Relaxed crystal structures

YMg3AsP2 (P63/mmc), relaxed in r2SCAN+rVV10:
{"group": "P6_3/mmc", "cell": {"a": 4.139, "c": 22.223}, "sites": [["Y", "2a", 0, 0, 0], ["Mg", "2c", "1/3", "2/3", 0.25], ["Mg", "4e", 0, 0, 0.1349], ["As", "2b", 0, 0, 0.25], ["P", "4f", "1/3", "2/3", 0.0787]]}

YMg3AsP2 (C2/m), relaxed in r2SCAN+rVV10:
{"group": "C2/m", "cell": {"a": 7.305, "b": 12.835, "c": 6.719, "beta": 90.45}, "sites": [["Y", "4g", 0, 0.3304, 0], ["As", "4i", 0.3393, 0, 0.2401], ["P", "8j", 0.8277, 0.1737, 0.2457], ["Mg", "4i", 0.317, 0, 0.6509], ["Mg", "8j", 0.8385, 0.1645, 0.6406]]}

YMg3P3 (P-31m), relaxed in r2SCAN+rVV10:
{"group": "P-31m", "cell": {"a": 7.293, "c": 6.667}, "sites": [["Y", "2c", "1/3", "2/3", 0], ["Mg", "6k", 0.3237, 0, 0.3556], ["P", "6k", 0.345, 0, 0.755]]}

YMg3AsP2 (P63mc), relaxed in r2SCAN+rVV10:
{"group": "P6_3mc", "cell": {"a": 4.194, "c": 20.733}, "sites": [["Y", "2a", 0, 0, 0], ["P", "2b", "1/3", "2/3", 0.079], ["Mg", "2b", "2/3", "1/3", 0.127], ["P", "2b", "2/3", "1/3", 0.2464], ["Mg", "2b", "1/3", "2/3", 0.2363], ["Mg", "2b", "2/3", "1/3", 0.3656], ["As", "2b", "1/3", "2/3", 0.4206]]}

YMg3AsP2 (R3m), relaxed in r2SCAN+rVV10:
{"group": "R3m", "cell": {"a": 4.146, "c": 29.604}, "sites": [["As", "3a", 0, 0, 0], ["Y", "3a", 0, 0, 0.3953], ["P", "3a", 0, 0, 0.7777], ["Mg", "3a", 0, 0, 0.1562], ["P", "3a", 0, 0, 0.5469], ["Mg", "3a", 0, 0, 0.9021], ["Mg", "3a", 0, 0, 0.6343]]}

YMg3AsP2 (P21/m), relaxed in r2SCAN+rVV10:
{"group": "P2_1/m", "cell": {"a": 7.231, "b": 4.115, "c": 10.162, "beta": 102.17}, "sites": [["As", "2e", 0.7496, 0.75, 0.0102], ["Y", "2e", 0.1426, 0.75, 0.1542], ["Mg", "2e", 0.6139, 0.25, 0.1416], ["P", "2e", 0.5269, 0.75, 0.3225], ["P", "2e", 0.0379, 0.25, 0.3313], ["Mg", "2e", 0.8799, 0.75, 0.4006], ["Mg", "2e", 0.392, 0.25, 0.4083]]}

YMg3AsP2 (P21/m), relaxed in r2SCAN+rVV10:
{"group": "P2_1/m", "cell": {"a": 7.153, "b": 4.127, "c": 49.519, "beta": 92.89}, "sites": [["As", "2e", 0.2497, 0.75, 0], ["Y", "2e", 0.9276, 0.75, 0.0337], ["Y", "2e", 0.4292, 0.25, 0.0339], ["As", "2e", 0.6067, 0.75, 0.0675], ["As", "2e", 0.1069, 0.25, 0.0676], ["Y", "2e", 0.2826, 0.75, 0.1012], ["Y", "2e", 0.7877, 0.25, 0.1015], ["As", "2e", 0.9655, 0.75, 0.1357], ["As", "2e", 0.4612, 0.25, 0.1349], ["Y", "2e", 0.6383, 0.75, 0.1666], ["Mg", "2e", 0.1401, 0.25, 0.1637], ["P", "2e", 0.3145, 0.75, 0.2007], ["P", "2e", 0.8113, 0.25, 0.2015], ["Mg", "2e", 0.991, 0.75, 0.2164], ["Mg", "2e", 0.48, 0.25, 0.2174], ["Mg", "2e", 0.3323, 0.75, 0.2551], ["Mg", "2e", 0.8308, 0.25, 0.2551], ["P", "2e", 0.0041, 0.75, 0.2707], ["P", "2e", 0.5036, 0.25, 0.2713], ["Mg", "2e", 0.6815, 0.75, 0.3021], ["Mg", "2e", 0.1809, 0.25, 0.3019], ["P", "2e", 0.3584, 0.75, 0.333], ["P", "2e", 0.8586, 0.25, 0.333], ["Mg", "2e", 0.031, 0.75, 0.349], ["Mg", "2e", 0.5307, 0.25, 0.3489], ["Mg", "2e", 0.3774, 0.75, 0.387], ["Mg", "2e", 0.8774, 0.25, 0.387], ["P", "2e", 0.0497, 0.75, 0.403], ["P", "2e", 0.5498, 0.25, 0.403], ["Mg", "2e", 0.7271, 0.75, 0.434], ["Mg", "2e", 0.2271, 0.25, 0.434], ["P", "2e", 0.4044, 0.75, 0.465], ["P", "2e", 0.9044, 0.25, 0.465], ["Mg", "2e", 0.0767, 0.75, 0.4809], ["Mg", "2e", 0.5768, 0.25, 0.4809]]}

YMg3AsP2 (Pnma), relaxed in r2SCAN+rVV10:
{"group": "Pnma", "cell": {"a": 20.731, "b": 4.191, "c": 7.265}, "sites": [["Y", "4c", -0.0025, 0.25, 0.2522], ["P", "4c", 0.0821, 0.25, 0.5825], ["P", "4c", 0.0728, 0.75, 0.085], ["Mg", "4c", 0.1278, 0.25, 0.935], ["Mg", "4c", 0.1284, 0.75, 0.4008], ["As", "4c", 0.2494, 0.25, 0.9212], ["Mg", "4c", 0.2281, 0.25, 0.5874]]}

YMg3AsP2 (P-3m1), relaxed in r2SCAN+rVV10:
{"group": "P-3m1", "cell": {"a": 4.195, "c": 20.746}, "sites": [["Y", "1a", 0, 0, 0], ["Y", "1b", 0, 0, 0.5], ["P", "2d", "1/3", "2/3", 0.0774], ["Mg", "2d", "2/3", "1/3", 0.1275], ["P", "2d", "2/3", "1/3", 0.2467], ["Mg", "2d", "1/3", "2/3", 0.2456], ["Mg", "2d", "2/3", "1/3", 0.3663], ["As", "2d", "1/3", "2/3", 0.4192]]}

YMg3AsP2 (R-3m), relaxed in r2SCAN+rVV10:
{"group": "R-3m", "cell": {"a": 4.19, "c": 62.392}, "sites": [["As", "3a", 0, 0, 0], ["As", "3b", 0, 0, 0.5], ["Y", "6c", 0, 0, 0.6933], ["P", "6c", 0, 0, 0.3856], ["Mg", "6c", 0, 0, 0.0689], ["P", "6c", 0, 0, 0.1086], ["Mg", "6c", 0, 0, 0.4414], ["Mg", "6c", 0, 0, 0.1484]]}

YMg3AsP2 (P3m1), relaxed in r2SCAN+rVV10:
{"group": "P3m1", "cell": {"a": 4.129, "c": 88.724}, "sites": [["As", "1a", 0, 0, 0], ["As", "1b", "1/3", "2/3", 0.0382], ["As", "1c", "2/3", "1/3", 0.0759], ["As", "1a", 0, 0, 0.1134], ["As", "1b", "1/3", "2/3", 0.151], ["As", "1c", "2/3", "1/3", 0.1887], ["As", "1a", 0, 0, 0.2263], ["As", "1b", "1/3", "2/3", 0.2638], ["As", "1c", "2/3", "1/3", 0.3012], ["Y", "1c", "2/3", "1/3", 0.0208], ["Y", "1a", 0, 0, 0.0577], ["Y", "1b", "1/3", "2/3", 0.0949], ["Y", "1c", "2/3", "1/3", 0.1324], ["Y", "1a", 0, 0, 0.17], ["Y", "1b", "1/3", "2/3", 0.2076], ["Y", "1c", "2/3", "1/3", 0.2453], ["Y", "1a", 0, 0, 0.283], ["Y", "1b", "1/3", "2/3", 0.321], ["P", "1a", 0, 0, 0.3377], ["Mg", "1c", "2/3", "1/3", 0.353], ["P", "1b", "1/3", "2/3", 0.3714], ["Mg", "1a", 0, 0, 0.3795], ["Mg", "1b", "1/3", "2/3", 0.401], ["P", "1a", 0, 0, 0.4104], ["Mg", "1c", "2/3", "1/3", 0.427], ["P", "1b", "1/3", "2/3", 0.4449], ["Mg", "1a", 0, 0, 0.4533], ["Mg", "1b", "1/3", "2/3", 0.4746], ["P", "1a", 0, 0, 0.4839], ["Mg", "1c", "2/3", "1/3", 0.5006], ["P", "1b", "1/3", "2/3", 0.5184], ["Mg", "1a", 0, 0, 0.5269], ["Mg", "1b", "1/3", "2/3", 0.5482], ["P", "1a", 0, 0, 0.5575], ["Mg", "1c", "2/3", "1/3", 0.5742], ["P", "1b", "1/3", "2/3", 0.592], ["Mg", "1a", 0, 0, 0.6005], ["Mg", "1b", "1/3", "2/3", 0.6218], ["P", "1a", 0, 0, 0.6311], ["Mg", "1c", "2/3", "1/3", 0.6478], ["P", "1b", "1/3", "2/3", 0.6656], ["Mg", "1a", 0, 0, 0.6741], ["Mg", "1b", "1/3", "2/3", 0.6954], ["P", "1a", 0, 0, 0.7047], ["Mg", "1c", "2/3", "1/3", 0.7214], ["P", "1b", "1/3", "2/3", 0.7393], ["Mg", "1a", 0, 0, 0.7477], ["Mg", "1b", "1/3", "2/3", 0.769], ["P", "1a", 0, 0, 0.7783], ["Mg", "1c", "2/3", "1/3", 0.795], ["P", "1b", "1/3", "2/3", 0.8129], ["Mg", "1a", 0, 0, 0.8213], ["Mg", "1b", "1/3", "2/3", 0.8426], ["P", "1a", 0, 0, 0.8519], ["Mg", "1c", "2/3", "1/3", 0.8686], ["P", "1b", "1/3", "2/3", 0.8865], ["Mg", "1a", 0, 0, 0.8949], ["Mg", "1b", "1/3", "2/3", 0.9162], ["P", "1a", 0, 0, 0.9255], ["Mg", "1c", "2/3", "1/3", 0.9422], ["P", "1b", "1/3", "2/3", 0.9601], ["Mg", "1a", 0, 0, 0.9685], ["Mg", "1b", "1/3", "2/3", 0.9899]]}

YMg3AsP2 (Pnma), relaxed in r2SCAN+rVV10:
{"group": "Pnma", "cell": {"a": 6.811, "b": 4.248, "c": 21.998}, "sites": [["Y", "4c", -0.0039, 0.25, 0.0928], ["As", "4c", 0.2391, 0.25, 0.9723], ["P", "4c", 0.237, 0.75, 0.1391], ["P", "4c", 0.2311, 0.25, 0.3119], ["Mg", "4c", 0.853, 0.25, 0.2944], ["Mg", "4c", 0.8614, 0.75, 0.4689], ["Mg", "4c", 0.8771, 0.25, 0.6438]]}

YMg3AsP2 (P63mc), relaxed in r2SCAN:
{"group": "P6_3mc", "cell": {"a": 4.203, "c": 20.796}, "sites": [["Y", "2a", 0, 0, 0], ["P", "2b", "1/3", "2/3", 0.079], ["Mg", "2b", "2/3", "1/3", 0.1271], ["P", "2b", "2/3", "1/3", 0.2464], ["Mg", "2b", "1/3", "2/3", 0.2367], ["Mg", "2b", "2/3", "1/3", 0.3655], ["As", "2b", "1/3", "2/3", 0.4205]]}

YMg3AsP2 (C2/m), relaxed in r2SCAN+rVV10:
{"group": "C2/m", "cell": {"a": 39.711, "b": 4.13, "c": 7.169, "beta": 93.09}, "sites": [["Y", "4i", 0.1688, 0, 0.0546], ["Y", "4i", 0.2505, 0, 0.7447], ["Mg", "2a", 0, 0, 0], ["Mg", "2d", 0, 0.5, 0.5], ["Mg", "4i", 0.0584, 0, 0.6848], ["Mg", "4i", 0.1067, 0, 0.3717], ["Mg", "4i", 0.3277, 0, 0.4383], ["Mg", "4i", 0.3945, 0, 0.1396], ["Mg", "4i", 0.4416, 0, 0.8162], ["As", "4i", 0.207, 0, 0.4055], ["As", "4i", 0.2917, 0, 0.098], ["P", "4i", 0.039, 0, 0.3459], ["P", "4i", 0.1262, 0, 0.7066], ["P", "4i", 0.3748, 0, 0.7974], ["P", "4i", 0.4617, 0, 0.1552]]}
